Relaxed crystal structures

Sc2GeTe (P63/mmc), no spin, relaxed in r2SCAN:
{"group": "P6_3/mmc", "cell": {"a": 4.019, "c": 13.383}, "sites": [["Sc", "4f", "1/3", "2/3", 0.1078], ["Ge", "2a", 0, 0, 0], ["Te", "2d", "1/3", "2/3", 0.75]]}

Sc2GeTe (R3m), no spin, relaxed in r2SCAN:
{"group": "R3m", "cell": {"a": 4.006, "c": 20.412}, "sites": [["Sc", "3a", 0, 0, 0], ["Sc", "3a", 0, 0, 0.191], ["Ge", "3a", 0, 0, 0.5931], ["Te", "3a", 0, 0, 0.7634]]}
